Relaxed structures from a DFT study of these cases, among others:
- the reaction Al* + 3 F* + 3 HCl(g) → Al vacancy + AlCl3(g) + 3 HF(g) at a top Al atom (originally bonded to 3 O and 3 F) on fluorinated α-Al2O3(0001), with 15.3 F per nm²
- a top Al atom (originally bonded to 3 O and 3 F) carrying 2 Cl (the surface has 2 F fewer) on fluorinated α-Al2O3(0001), with 15.3 F per nm²
- the reaction Al* + 3 F* → Al vacancy + AlF3(g) at a top Al atom (originally bonded to 3 O and 3 F) on fluorinated α-Al2O3(0001), with 15.3 F per nm²
- the reaction AlCl3* → Al vacancy + AlCl3(g) at a top Al atom (originally bonded to 3 O and 3 F) on fluorinated α-Al2O3(0001), with 15.3 F per nm²
- the reaction AlCl2* + F* + HCl(g) → AlCl3* + HF(g) at a top Al atom (originally bonded to 3 O and 3 F) on fluorinated α-Al2O3(0001), with 15.3 F per nm²
- gaseous AlCl3
- the reaction Al* + 3 F* + 3 SiCl4(g) → Al vacancy + AlCl3(g) + 3 SiFCl3(g) at a top Al atom (originally bonded to 3 O and 3 F) on fluorinated α-Al2O3(0001), with 15.3 F per nm²
- a top Al atom (originally bonded to 3 O and 3 F) carrying 3 Cl (the surface has 3 F fewer) on fluorinated α-Al2O3(0001), with 15.3 F per nm²

They can include metastable forms and reference structures, such as a clean host or a free molecule. Learned potentials proposed many of the starting structures, and made any amorphous part.

A slab (Al42Cl3F39O42), relaxed in r2SCAN+rVV10 with the first 28 atoms held:
126
Lattice="12.5758 0 0 -6.2879 10.891 0 0 0 25" pbc="T T F"
F 10.91 0.639 6
F 1.387 1.123 6.001
F 3.873 1.349 6.001
F 6.419 2.195 6.001
F 9.472 2.679 6
F -0.618 2.905 6
F 1.928 3.751 6
F 4.981 4.235 6
F 7.466 4.461 6
F -2.563 5.307 6
F 0.489 5.791 6
F 2.975 6.017 6
F 5.521 6.863 6
F -4.002 7.347 6
F -1.516 7.573 6
F 1.03 8.419 6.001
F 4.082 8.903 6
F 6.568 9.129 6
F -3.462 9.975 6
F -0.409 10.459 6
F 2.077 10.684 6
Al 5.391 1.038 6.824
Al 0.899 2.593 6.824
Al 8.984 4.149 6.824
Al 4.492 5.705 6.824
Al 0.001 7.261 6.824
Al -4.491 8.817 6.824
Al 3.594 10.373 6.824
Al 6.289 3.63 7.147
Al 1.796 5.185 7.149
Al -2.694 6.745 7.149
Al 0.901 9.853 7.149
Al 2.694 0.517 7.159
Al 10.782 2.074 7.158
Al 5.39 8.301 7.158
O 4.28 0.075 8.06
O 6.786 0.559 8.058
O 9.618 0.923 8.075
O -0.209 1.625 8.096
O 2.279 2.101 8.075
O 5.115 2.479 8.058
O 7.873 3.189 8.058
O 10.372 3.669 8.059
O 0.621 4.029 8.063
O 3.381 4.736 8.058
O 5.879 5.223 8.058
O 8.7 5.596 8.058
O -1.109 6.302 8.051
O 1.386 6.779 8.051
O 4.214 7.148 8.059
O 6.969 7.868 8.075
O -3.108 8.339 8.063
O -0.275 8.702 8.051
O 2.489 9.414 8.063
O 4.986 9.897 8.097
O -4.775 10.26 8.097
Al 0.001 0 8.939
Al 8.092 1.56 8.873
Al 3.594 3.104 8.873
Al -0.897 4.675 8.866
Al 7.18 6.228 8.873
Al 2.69 7.777 8.866
Al -1.791 9.331 8.866
Al 5.399 1.032 9.413
Al 0.892 2.58 9.45
Al 8.983 4.159 9.412
Al 4.483 5.7 9.413
Al 0.001 7.261 9.407
Al -4.499 8.829 9.45
Al 3.609 10.374 9.45
O 8.372 0.111 10.245
O 3.883 1.682 10.218
O 6.693 2.036 10.232
O 9.179 2.521 10.218
O -0.635 3.237 10.246
O 2.199 3.586 10.245
O 4.705 4.077 10.232
O 7.467 4.778 10.232
O -2.286 5.181 10.2
O 0.209 5.629 10.213
O 2.945 6.32 10.2
O 5.804 6.688 10.218
O 8.295 7.195 10.245
O -1.517 7.896 10.213
O 1.31 8.257 10.213
O 3.803 8.722 10.246
O -3.166 9.823 10.246
O -0.657 10.281 10.2
O 11.2 0.509 10.323
O 1.13 0.938 10.323
O 6.537 9.444 10.323
Al 1.783 5.184 11.144
Al -2.689 6.756 11.144
Al 0.908 9.843 11.144
Al 2.773 0.53 11.177
Al 10.731 2.136 11.177
Al 6.289 3.631 11.15
Al 5.362 8.225 11.177
Al 8.057 1.555 11.467
Al 3.607 3.137 11.467
Al -0.914 4.7 11.454
Al 7.202 6.199 11.467
Al 2.676 7.749 11.453
Al -1.76 9.333 11.454
Al 0.001 0 11.587
F -2.094 3.653 12.227
F 4.172 7.251 12.227
F -2.077 10.879 12.227
F 7.052 0.384 12.299
F 9.556 1.305 12.323
F 2.641 1.963 12.323
F 5.116 2.808 12.299
F 7.587 3.027 12.299
F 0.593 4.409 12.305
F 3.095 4.593 12.299
F 6.162 5.057 12.299
F 8.719 5.915 12.299
F -1.369 6.171 12.282
F 1.63 6.62 12.282
F 6.669 7.623 12.323
F -2.765 8.174 12.305
F -0.259 8.992 12.282
F 2.174 9.199 12.305
Cl -0.299 1.777 12.874
Cl 4.9 9.743 12.874
Cl -4.598 10.262 12.874

A slab (Al42Cl3F39O42), relaxed in r2SCAN+rVV10 with the first 28 atoms held:
126
Lattice="12.5758 0 0 -6.2879 10.891 0 0 0 25" pbc="T T F"
F 10.91 0.639 6
F 1.387 1.123 6.001
F 3.873 1.349 6.001
F 6.419 2.195 6.001
F 9.472 2.679 6
F -0.618 2.905 6
F 1.928 3.751 6
F 4.981 4.235 6
F 7.466 4.461 6
F -2.563 5.307 6
F 0.489 5.791 6
F 2.975 6.017 6
F 5.521 6.863 6
F -4.002 7.347 6
F -1.516 7.573 6
F 1.03 8.419 6.001
F 4.082 8.903 6
F 6.568 9.129 6
F -3.462 9.975 6
F -0.409 10.459 6
F 2.077 10.684 6
Al 5.391 1.038 6.824
Al 0.899 2.593 6.824
Al 8.984 4.149 6.824
Al 4.492 5.705 6.824
Al 0.001 7.261 6.824
Al -4.491 8.817 6.824
Al 3.594 10.373 6.824
Al 6.287 3.631 7.146
Al 1.799 5.185 7.148
Al -2.691 6.741 7.146
Al 0.897 9.853 7.146
Al 2.672 0.511 7.163
Al 10.8 2.058 7.161
Al 5.395 8.323 7.164
O 9.572 0.933 8.042
O 2.31 2.13 8.046
O 6.983 7.824 8.045
O 4.279 0.075 8.072
O 6.766 0.552 8.068
O -0.198 1.631 8.083
O 5.121 2.485 8.063
O 7.864 3.195 8.061
O 10.371 3.665 8.069
O 0.632 4.046 8.061
O 3.387 4.758 8.067
O 5.879 5.227 8.076
O 8.715 5.586 8.071
O -1.11 6.294 8.073
O 1.387 6.78 8.07
O 4.223 7.154 8.084
O -3.097 8.317 8.067
O -0.279 8.702 8.072
O 2.466 9.412 8.06
O 4.973 9.896 8.09
O -4.77 10.245 8.085
Al 8.069 1.561 8.866
Al 3.603 3.127 8.868
Al -0.885 4.656 8.871
Al 7.195 6.22 8.865
Al 2.689 7.79 8.871
Al -1.803 9.328 8.876
Al -6.283 10.886 9.131
Al 5.398 1.033 9.411
Al 0.921 2.568 9.403
Al 8.978 4.153 9.405
Al 4.501 5.715 9.433
Al -0.002 7.253 9.431
Al -4.504 8.799 9.401
Al 3.584 10.407 9.396
O 8.333 0.113 10.236
O 11.126 0.504 10.203
O 1.161 0.993 10.223
O 3.896 1.684 10.224
O 6.689 2.035 10.242
O 9.166 2.528 10.218
O -0.602 3.203 10.222
O 2.22 3.605 10.233
O 4.71 4.083 10.249
O 7.454 4.769 10.234
O 3.776 8.779 10.235
O 6.597 9.365 10.217
O -3.203 9.8 10.229
O -2.28 5.104 10.267
O 0.218 5.619 10.253
O 2.986 6.353 10.253
O 5.813 6.727 10.291
O 8.306 7.159 10.259
O -1.521 7.878 10.256
O 1.295 8.259 10.258
O -0.718 10.304 10.27
Al 2.674 0.563 10.99
Al 10.747 2.024 10.981
Al 5.377 8.404 11.007
Al 6.278 3.613 11.161
Al 1.814 5.189 11.159
Al -2.675 6.702 11.166
Al 0.876 9.854 11.171
Al 8.09 1.544 11.471
Al 3.578 3.1 11.477
Al -0.868 4.607 11.477
Al 7.205 6.181 11.453
Al 2.704 7.792 11.477
Al -1.847 9.33 11.482
F 7.065 0.404 12.327
F 9.647 1.237 12.257
F 2.523 1.907 12.264
F 5.095 2.783 12.311
F 7.604 3.014 12.306
F -1.726 3.296 12.319
F 0.654 4.341 12.31
F 3.118 4.567 12.32
F 6.167 5.061 12.317
F 8.704 5.863 12.314
F -1.391 6.052 12.335
F 1.71 6.622 12.329
F 4.29 7.553 12.257
F -2.829 8.126 12.31
F -0.333 9.064 12.338
F 2.19 9.242 12.324
F -2.546 10.735 12.315
F 6.817 7.644 12.504
Cl 5.43 10.056 12.964
Al 6.53 8.551 14.096
Cl -4.258 9.33 14.81
Cl 5.428 7.26 15.287

A slab (Al42Cl3F39O42), relaxed in r2SCAN+rVV10 with the first 28 atoms held:
126
Lattice="12.5758 0 0 -6.2879 10.891 0 0 0 25" pbc="T T F"
F 10.91 0.639 6
F 1.387 1.123 6.001
F 3.873 1.349 6.001
F 6.419 2.195 6.001
F 9.472 2.679 6
F -0.618 2.905 6
F 1.928 3.751 6
F 4.981 4.235 6
F 7.466 4.461 6
F -2.563 5.307 6
F 0.489 5.791 6
F 2.975 6.017 6
F 5.521 6.863 6
F -4.002 7.347 6
F -1.516 7.573 6
F 1.03 8.419 6.001
F 4.082 8.903 6
F 6.568 9.129 6
F -3.462 9.975 6
F -0.409 10.459 6
F 2.077 10.684 6
Al 5.391 1.038 6.824
Al 0.899 2.593 6.824
Al 8.984 4.149 6.824
Al 4.492 5.705 6.824
Al 0.001 7.261 6.824
Al -4.491 8.817 6.824
Al 3.594 10.373 6.824
Al 6.288 3.632 7.145
Al 1.797 5.182 7.146
Al -2.695 6.74 7.145
Al 2.675 0.514 7.157
Al 10.796 2.058 7.162
Al 5.396 8.322 7.166
Al 0.9 9.854 7.152
O 9.578 0.927 8.043
O 2.31 2.135 8.043
O 6.983 7.829 8.04
O 4.283 0.079 8.069
O 6.772 0.551 8.069
O -0.199 1.633 8.08
O 5.122 2.486 8.062
O 7.864 3.193 8.061
O 10.367 3.666 8.068
O 0.627 4.047 8.06
O 3.382 4.761 8.071
O 5.874 5.225 8.067
O 8.709 5.586 8.068
O -1.114 6.296 8.073
O 1.383 6.773 8.072
O 4.21 7.156 8.083
O -3.092 8.322 8.061
O -0.277 8.702 8.074
O 2.478 9.403 8.085
O 4.969 9.886 8.105
O -4.763 10.254 8.071
Al 8.08 1.556 8.866
Al 3.603 3.126 8.867
Al -0.894 4.656 8.871
Al 7.186 6.222 8.868
Al 2.681 7.77 8.872
Al -1.801 9.336 8.874
Al 0.014 0.012 9.117
Al 5.4 1.04 9.408
Al 0.916 2.581 9.402
Al 8.965 4.159 9.406
Al 4.491 5.714 9.427
Al -0.016 7.252 9.431
Al -4.486 8.806 9.384
Al 3.604 10.378 9.431
O 8.341 0.107 10.242
O 11.135 0.506 10.21
O 1.163 1.012 10.218
O 3.895 1.689 10.222
O 6.69 2.036 10.242
O 9.161 2.53 10.215
O -0.613 3.208 10.218
O 2.214 3.61 10.233
O 4.7 4.082 10.245
O 7.444 4.778 10.234
O 0.204 5.618 10.247
O 5.779 6.724 10.249
O 8.298 7.165 10.235
O 1.298 8.265 10.244
O 6.639 9.419 10.189
O -3.193 9.81 10.216
O -2.296 5.109 10.269
O 2.983 6.354 10.281
O -1.528 7.881 10.26
O -0.72 10.31 10.266
O 3.834 8.744 10.358
Al 2.672 0.569 10.98
Al 10.739 2.026 10.98
Al 5.517 8.427 11.028
Al 6.275 3.622 11.158
Al 1.79 5.179 11.16
Al -2.704 6.709 11.17
Al 0.862 9.868 11.166
Al 8.084 1.552 11.473
Al 3.574 3.108 11.476
Al -0.892 4.613 11.476
Al 7.167 6.212 11.459
Al 2.652 7.783 11.481
Al -1.858 9.332 11.479
F 7.053 0.414 12.323
F 9.637 1.248 12.258
F 2.521 1.913 12.262
F 5.089 2.786 12.309
F 7.598 3.025 12.304
F -1.741 3.3 12.317
F 0.632 4.328 12.306
F 3.099 4.574 12.324
F 6.135 5.064 12.302
F 8.668 5.897 12.316
F -1.414 6.057 12.335
F 1.619 6.618 12.303
F 6.642 7.69 12.278
F -2.849 8.143 12.314
F -0.344 9.071 12.333
F 2.154 9.244 12.316
F -2.572 10.73 12.319
F 4.04 7.433 12.635
Cl 5.256 9.942 13.022
Al 4.515 8.249 14.225
Cl 5.944 7.085 15.186
Cl 2.778 8.669 15.284
